Relaxed crystal structures

Ta2Si (P4/nmm), relaxed in r2SCAN:
{"group": "P4/nmm", "origin": 2, "cell": {"a": 3.727, "c": 7.104}, "sites": [["Ta", "2a", 0.75, 0.25, 0], ["Ta", "2c", 0.25, 0.25, 0.639], ["Si", "2c", 0.25, 0.25, 0.2742]]}

HfVSi (Pnma), relaxed in r2SCAN:
{"group": "Pnma", "cell": {"a": 6.741, "b": 3.506, "c": 8.035}, "sites": [["Hf", "4c", 0.0474, 0.25, 0.6669], ["V", "4c", 0.1234, 0.25, 0.0572], ["Si", "4c", 0.256, 0.25, 0.3628]]}
